Relaxed structures from a DFT study of the step N-H* + Hf(NMe2)4 → N-Hf(NMe2)3* + HNMe2 on β-Si3N4(0001) with 6.0 NH2 and 6.0 NH per nm²

They can include metastable forms, forms that only their symmetry keeps from distorting, and reference structures, such as a clean host or a free molecule. Many lattices were held, and may come from another functional. Learned potentials proposed many of the starting structures, and made any amorphous part.

A slab (6 C, 62 H, 1 Hf, 72 N and 45 Si atoms), relaxed in r2SCAN+rVV10 with the first 60 atoms held:
186
Lattice="13.1581 0 0 -6.5791 11.3953 0 0 0 23" pbc="T T F"
H 10.907 0.976 4.75
H 6.859 1.361 4.75
H 1.971 1.461 4.75
H 4.328 4.775 4.75
H 0.28 5.159 4.75
H 8.55 5.26 4.75
H -2.251 8.573 4.75
H 6.859 8.958 4.75
H 1.971 9.058 4.75
H 4.546 1.866 5.11
H -0.657 2.727 5.11
H 9.268 3.005 5.109
H -2.033 5.664 5.11
H 5.922 6.525 5.11
H 2.69 6.803 5.109
H 4.546 9.463 5.11
H -0.657 10.323 5.11
H -3.89 10.602 5.109
N 8.772 0 5.947
Si 10.487 0.212 5.947
Si 7.731 1.378 5.947
Si 1.52 2.207 5.947
N -0.203 2.392 5.947
N 4.609 2.426 5.947
N 8.752 2.779 5.947
N 2.193 3.798 5.947
Si 3.908 4.011 5.947
Si 1.152 5.177 5.947
Si 8.099 6.006 5.947
N -1.97 6.225 5.947
N 6.376 6.19 5.947
N 2.173 6.577 5.947
N -4.386 7.597 5.947
Si -2.672 7.809 5.947
Si 7.731 8.975 5.947
Si 1.52 9.804 5.947
N -0.203 9.989 5.947
N 4.609 10.023 5.947
N -4.406 10.375 5.947
N 4.386 0 7.399
N 10.985 1.02 7.399
N 1.97 1.372 7.399
N 6.782 1.406 7.399
Si 5.059 1.591 7.399
Si -1.152 2.42 7.399
Si 9.251 3.586 7.399
N -2.193 3.798 7.399
N 4.406 4.818 7.399
N 0.203 5.205 7.399
N 8.549 5.171 7.399
Si -1.52 5.39 7.399
Si 5.427 6.218 7.399
Si 2.672 7.384 7.399
N 4.386 7.597 7.399
N -2.173 8.617 7.399
N 1.97 8.969 7.399
N 6.782 9.003 7.399
Si 5.059 9.188 7.399
Si -1.152 10.017 7.399
Si -3.908 11.183 7.399
Si 7.741 1.387 8.843
N -0.22 2.39 8.847
N 4.62 2.412 8.849
N 8.756 2.793 8.84
Si 8.083 6.01 8.848
N -1.958 6.213 8.845
N 6.358 6.189 8.845
N 2.185 6.587 8.843
Si -2.669 7.796 8.849
Si 1.51 9.804 8.849
N -0.217 9.992 8.848
N 4.62 10.009 8.848
N -4.401 10.39 8.845
N 8.774 0 8.876
Si 10.497 0.2 8.856
Si 1.505 2.208 8.853
N 2.196 3.797 8.878
Si 3.916 3.998 8.854
Si 1.162 5.186 8.85
N -4.388 7.598 8.873
Si 7.736 8.987 8.852
N 10.984 1.002 10.308
N 1.953 1.378 10.308
N 6.793 1.404 10.299
Si 5.074 1.584 10.311
Si -1.165 2.401 10.313
Si 9.251 3.614 10.289
N 4.417 4.794 10.311
N 0.223 5.211 10.305
N 8.539 5.184 10.297
Si -1.495 5.384 10.304
Si 5.418 6.204 10.311
Si 2.672 7.396 10.305
N -2.182 8.604 10.303
N 1.962 8.971 10.295
N 6.797 9.015 10.307
Si 5.077 9.189 10.316
Si -1.173 10.006 10.298
Si -3.919 11.2 10.305
N 4.378 0.001 10.396
N -2.189 3.799 10.396
N 4.391 7.597 10.405
Si 7.76 1.359 11.724
N -0.163 2.405 11.698
N 4.6 2.444 11.712
N 8.74 2.745 11.663
N 6.428 6.206 11.69
N -1.999 6.254 11.686
N 2.18 6.515 11.683
N -0.161 9.998 11.671
N 4.584 10.062 11.703
N -4.411 10.323 11.688
Si 10.486 0.237 11.796
Si 1.533 2.201 11.776
Si 3.912 4.015 11.779
Si 1.154 5.15 11.768
Si 8.122 6.001 11.768
Si -2.684 7.815 11.76
Si 7.721 8.957 11.772
Si 1.531 9.778 11.764
N 2.205 3.786 11.929
N -4.385 7.598 11.923
N 2.186 11.37 11.904
H 9.497 2.713 12.347
H 4.175 1.82 12.398
H -0.5 3.077 12.388
H -2.431 5.622 12.363
H 2.937 6.474 12.367
H 6.09 6.882 12.377
H 4.17 9.434 12.395
H -3.683 10.343 12.398
H -0.686 10.163 12.521
N 10.711 1.093 13.248
N 2.1 1.37 13.186
N 4.342 4.923 13.182
N 0.153 5.071 13.174
N 8.717 5.208 13.172
N -2.205 8.674 13.2
N 6.73 8.875 13.181
N 2.062 8.967 13.176
H 1.715 0.447 13.345
N 7.063 1.448 13.338
H 5.319 5.138 13.327
H -0.531 5.803 13.307
H 1.796 8 13.298
H 6.052 9.607 13.338
H 11.641 1.447 13.441
H 8.489 4.257 13.429
H 6.442 0.672 13.547
H 6.523 2.299 13.478
H -1.246 8.534 13.495
H 2.027 1.928 14.028
H 3.896 4.624 14.039
H 0.642 4.858 14.033
H 8.772 5.798 13.99
H -2.816 8.485 13.985
H 7.2 8.611 14.036
H 1.924 9.523 14.019
Hf 9.222 1.031 14.75
H 5.702 11.354 14.857
H -0.426 9.99 15.221
H 6.126 0.357 15.456
N 8.808 2.9 15.506
H 10.828 3.484 15.514
H 7.225 4.31 15.628
N 1.478 10.882 15.605
H 9.682 4.826 15.654
H 6.741 2.611 15.785
C 0.04 10.83 15.774
C 12.058 0.108 15.916
C 9.87 3.781 15.948
C 7.531 3.327 16.031
H 1.652 8.793 15.993
N 10.745 0.68 16.091
H 3.142 9.734 16.206
H -0.313 0.755 16.346
C 2.059 9.764 16.334
H 5.575 10.525 16.423
H -0.229 10.685 16.833
H 9.976 3.773 17.046
H 7.552 3.426 17.129
H 1.839 9.829 17.412
C 10.48 0.877 17.502
H 9.486 1.307 17.658
H 11.219 1.554 17.962
H 3.945 11.324 18.064

A slab (6 C, 62 H, 1 Hf, 72 N and 45 Si atoms), relaxed in rev-vdW-DF2 with the first 60 atoms held:
186
Lattice="13.1581 0 0 -6.5791 11.3953 0 0 0 23" pbc="T T F"
H 10.907 0.976 4.75
H 6.859 1.361 4.75
H 1.971 1.461 4.75
H 4.328 4.775 4.75
H 0.28 5.159 4.75
H 8.55 5.26 4.75
H -2.251 8.573 4.75
H 6.859 8.958 4.75
H 1.971 9.058 4.75
H 4.546 1.866 5.11
H -0.657 2.727 5.11
H 9.268 3.005 5.109
H -2.033 5.664 5.11
H 5.922 6.525 5.11
H 2.69 6.803 5.109
H 4.546 9.463 5.11
H -0.657 10.323 5.11
H -3.89 10.602 5.109
N 8.772 0 5.947
Si 10.487 0.212 5.947
Si 7.731 1.378 5.947
Si 1.52 2.207 5.947
N -0.203 2.392 5.947
N 4.609 2.426 5.947
N 8.752 2.779 5.947
N 2.193 3.798 5.947
Si 3.908 4.011 5.947
Si 1.152 5.177 5.947
Si 8.099 6.006 5.947
N -1.97 6.225 5.947
N 6.376 6.19 5.947
N 2.173 6.577 5.947
N -4.386 7.597 5.947
Si -2.672 7.809 5.947
Si 7.731 8.975 5.947
Si 1.52 9.804 5.947
N -0.203 9.989 5.947
N 4.609 10.023 5.947
N -4.406 10.375 5.947
N 4.386 0 7.399
N 10.985 1.02 7.399
N 1.97 1.372 7.399
N 6.782 1.406 7.399
Si 5.059 1.591 7.399
Si -1.152 2.42 7.399
Si 9.251 3.586 7.399
N -2.193 3.798 7.399
N 4.406 4.818 7.399
N 0.203 5.205 7.399
N 8.549 5.171 7.399
Si -1.52 5.39 7.399
Si 5.427 6.218 7.399
Si 2.672 7.384 7.399
N 4.386 7.597 7.399
N -2.173 8.617 7.399
N 1.97 8.969 7.399
N 6.782 9.003 7.399
Si 5.059 9.188 7.399
Si -1.152 10.017 7.399
Si -3.908 11.183 7.399
N 8.774 0 8.896
Si 10.5 0.206 8.872
Si 7.734 1.385 8.86
Si 1.509 2.203 8.869
N -0.22 2.391 8.86
N 4.618 2.411 8.862
N 8.757 2.792 8.852
N 2.196 3.797 8.897
Si 3.919 4.005 8.871
Si 1.156 5.185 8.866
Si 8.087 6.005 8.863
N -1.959 6.213 8.858
N 6.358 6.191 8.858
N 2.187 6.586 8.855
N 8.77 7.599 8.891
Si -2.667 7.802 8.865
Si 7.728 8.986 8.868
Si 1.515 9.799 8.865
N -0.216 9.994 8.859
N 4.618 10.008 8.861
N -4.401 10.389 8.857
N 10.989 1 10.339
N 1.949 1.375 10.338
N 6.791 1.408 10.328
Si 5.067 1.591 10.338
Si -1.155 2.403 10.339
Si 9.249 3.604 10.315
N 4.422 4.792 10.341
N 0.222 5.215 10.335
N 8.536 5.18 10.325
Si -1.501 5.39 10.33
Si 5.427 6.206 10.337
Si 2.67 7.386 10.331
N -2.178 8.604 10.331
N 1.959 8.968 10.323
N 6.796 9.021 10.337
Si 5.069 9.196 10.343
Si -1.165 10.01 10.321
Si -3.921 11.191 10.33
N 4.378 0.001 10.421
N -2.189 3.799 10.421
N 4.39 7.597 10.429
N -0.168 2.406 11.748
N 8.744 2.746 11.709
N -1.999 6.248 11.734
N 6.424 6.21 11.738
N 2.185 6.516 11.731
N -0.164 10.003 11.714
N -4.406 10.326 11.735
Si 10.492 0.244 11.843
Si 7.75 1.358 11.77
Si 1.536 2.192 11.821
N 4.603 2.439 11.762
Si 3.918 4.02 11.824
Si 1.146 5.15 11.812
Si 8.126 5.994 11.811
Si -2.677 7.822 11.803
Si 7.713 8.959 11.817
Si 1.534 9.769 11.808
N 4.583 10.056 11.752
N 2.205 3.785 11.979
N -4.383 7.599 11.972
N 2.187 11.369 11.956
H 4.155 1.806 12.442
H 9.522 2.692 12.385
H -0.499 3.108 12.429
H -2.461 5.609 12.402
H 2.962 6.458 12.408
H 6.093 6.915 12.415
H 4.139 9.419 12.433
H -3.653 10.33 12.435
H -0.705 10.177 12.563
N 2.12 1.36 13.24
N 4.339 4.946 13.235
N 0.134 5.058 13.226
N 8.739 5.196 13.219
N 6.712 8.861 13.233
N 2.08 8.958 13.227
N 10.712 1.112 13.304
H 1.821 7.98 13.348
N -2.202 8.695 13.254
H 1.743 0.424 13.398
N 7.051 1.449 13.397
H 5.322 5.177 13.377
H -0.565 5.789 13.355
H 6.019 9.594 13.387
H 11.645 1.49 13.483
H 6.501 2.308 13.532
H 8.507 4.234 13.467
H 6.421 0.667 13.604
H -1.238 8.547 13.563
H 8.775 5.79 14.048
H -2.828 8.498 14.039
H 2.035 1.925 14.089
H 3.894 4.634 14.099
H 0.633 4.854 14.093
H 7.195 8.607 14.096
H 1.928 9.523 14.074
Hf 9.226 1.028 14.821
H 5.712 11.359 14.898
H -0.438 9.956 15.388
H 6.135 0.346 15.531
N 8.81 2.894 15.603
H 10.84 3.48 15.605
H 7.216 4.31 15.73
H 9.685 4.835 15.727
N 1.491 10.856 15.675
H 6.731 2.596 15.875
C 0.054 10.826 15.887
C 12.081 0.113 15.968
C 9.873 3.785 16.037
C 7.526 3.317 16.129
H 1.656 8.758 16.073
N 10.762 0.675 16.163
H 3.171 9.695 16.247
H -0.283 0.772 16.39
C 2.082 9.735 16.4
H 5.615 10.523 16.479
H -0.189 10.738 16.968
H 9.977 3.792 17.144
H 7.546 3.409 17.237
H 1.885 9.809 17.491
C 10.511 0.871 17.582
H 9.506 1.291 17.752
H 11.254 1.562 18.036
H 3.997 11.311 18.148

A slab (6 C, 62 H, 1 Hf, 72 N and 45 Si atoms), relaxed in PBEsol with the first 60 atoms held:
186
Lattice="13.1581 0 0 -6.5791 11.3953 0 0 0 23" pbc="T T F"
H 10.907 0.976 4.75
H 6.859 1.361 4.75
H 1.971 1.461 4.75
H 4.328 4.775 4.75
H 0.28 5.159 4.75
H 8.55 5.26 4.75
H -2.251 8.573 4.75
H 6.859 8.958 4.75
H 1.971 9.058 4.75
H 4.546 1.866 5.11
H -0.657 2.727 5.11
H 9.268 3.005 5.109
H -2.033 5.664 5.11
H 5.922 6.525 5.11
H 2.69 6.803 5.109
H 4.546 9.463 5.11
H -0.657 10.323 5.11
H -3.89 10.602 5.109
N 8.772 0 5.947
Si 10.487 0.212 5.947
Si 7.731 1.378 5.947
Si 1.52 2.207 5.947
N -0.203 2.392 5.947
N 4.609 2.426 5.947
N 8.752 2.779 5.947
N 2.193 3.798 5.947
Si 3.908 4.011 5.947
Si 1.152 5.177 5.947
Si 8.099 6.006 5.947
N -1.97 6.225 5.947
N 6.376 6.19 5.947
N 2.173 6.577 5.947
N -4.386 7.597 5.947
Si -2.672 7.809 5.947
Si 7.731 8.975 5.947
Si 1.52 9.804 5.947
N -0.203 9.989 5.947
N 4.609 10.023 5.947
N -4.406 10.375 5.947
N 4.386 0 7.399
N 10.985 1.02 7.399
N 1.97 1.372 7.399
N 6.782 1.406 7.399
Si 5.059 1.591 7.399
Si -1.152 2.42 7.399
Si 9.251 3.586 7.399
N -2.193 3.798 7.399
N 4.406 4.818 7.399
N 0.203 5.205 7.399
N 8.549 5.171 7.399
Si -1.52 5.39 7.399
Si 5.427 6.218 7.399
Si 2.672 7.384 7.399
N 4.386 7.597 7.399
N -2.173 8.617 7.399
N 1.97 8.969 7.399
N 6.782 9.003 7.399
Si 5.059 9.188 7.399
Si -1.152 10.017 7.399
Si -3.908 11.183 7.399
N 8.757 2.788 8.846
N -4.399 10.385 8.85
N 8.775 0 8.894
Si 10.499 0.207 8.867
Si 7.734 1.384 8.855
Si 1.509 2.204 8.863
N -0.218 2.393 8.855
N 4.615 2.412 8.856
N 2.196 3.796 8.895
Si 3.918 4.005 8.864
Si 1.156 5.184 8.86
Si 8.087 6.005 8.857
N -1.964 6.213 8.852
N 6.361 6.194 8.852
N 2.188 6.583 8.85
N 8.768 7.598 8.89
Si -2.67 7.802 8.857
Si 7.728 8.986 8.861
Si 1.518 9.8 8.859
N -0.213 9.996 8.853
N 4.615 10.01 8.854
N 10.997 1.001 10.328
N 1.946 1.366 10.323
N 6.785 1.41 10.316
Si 5.061 1.591 10.331
Si -1.151 2.406 10.333
Si 9.251 3.598 10.306
N 4.43 4.795 10.327
N 0.216 5.221 10.32
N 8.535 5.173 10.313
Si -1.507 5.387 10.319
Si 5.429 6.212 10.328
Si 2.672 7.382 10.324
N -2.175 8.606 10.316
N 1.96 8.962 10.311
N 6.79 9.031 10.324
Si 5.062 9.197 10.333
Si -1.163 10.013 10.309
Si -3.917 11.187 10.318
N 4.378 0 10.411
N -2.189 3.797 10.412
N 4.39 7.598 10.421
N -0.164 2.418 11.739
N 8.754 2.732 11.695
N -2.017 6.24 11.722
N 6.429 6.233 11.726
N 2.194 6.507 11.723
N -0.162 10.004 11.698
N 4.562 10.051 11.741
N -4.386 10.31 11.723
Si 10.485 0.246 11.823
Si 7.748 1.352 11.751
Si 1.539 2.195 11.798
N 4.59 2.436 11.751
Si 3.914 4.02 11.8
Si 1.148 5.146 11.788
Si 8.129 5.997 11.788
Si -2.678 7.82 11.778
Si 7.717 8.954 11.792
Si 1.534 9.771 11.788
N 2.185 11.368 11.938
N 2.205 3.785 11.963
N -4.381 7.599 11.963
H 9.557 2.615 12.342
H 4.078 1.808 12.401
H -0.455 3.174 12.388
H -2.551 5.609 12.354
H 3.002 6.381 12.364
H 6.145 7.005 12.363
H 4.038 9.421 12.381
H -3.588 10.244 12.374
H -0.716 10.131 12.549
H 1.85 0.364 13.243
N 2.153 1.341 13.18
N 0.102 5.046 13.166
N 4.343 4.983 13.172
N 8.758 5.177 13.171
H 5.32 5.286 13.218
H -0.651 5.738 13.203
N -2.196 8.705 13.213
N 6.678 8.854 13.169
N 2.103 8.954 13.185
H 5.927 9.549 13.218
N 10.7 1.127 13.274
H 8.551 4.191 13.346
H 1.897 7.956 13.263
N 7.049 1.435 13.371
H 11.63 1.528 13.43
H 6.476 2.279 13.501
H -1.231 8.543 13.515
H 6.437 0.635 13.567
H 8.739 5.723 14.033
H -2.818 8.503 14
H 2.005 1.833 14.063
H 3.985 4.663 14.072
H 0.566 4.918 14.066
H 7.123 8.689 14.071
H 1.958 9.499 14.052
Hf 9.209 1.026 14.779
H 5.668 11.357 14.86
H -0.352 9.837 15.252
H 6.14 0.226 15.417
N 8.744 2.846 15.613
H 7.111 4.216 15.602
N 1.523 10.814 15.602
H 9.605 4.793 15.686
H 6.669 2.494 15.803
H 10.759 3.43 15.78
C 0.093 10.721 15.773
C 12.031 0.1 15.932
H 1.808 8.731 15.994
N 10.738 0.704 16.124
C 7.433 3.25 16.057
C 9.753 3.765 16.084
H 3.239 9.774 16.269
H -0.315 0.721 16.378
C 2.14 9.735 16.35
H 5.525 10.497 16.428
H -0.176 10.607 16.848
H 7.4 3.391 17.162
H 9.742 3.849 17.195
H 1.869 9.782 17.429
C 10.498 0.908 17.535
H 9.517 1.386 17.706
H 11.281 1.554 17.994
H 3.93 11.343 18.101
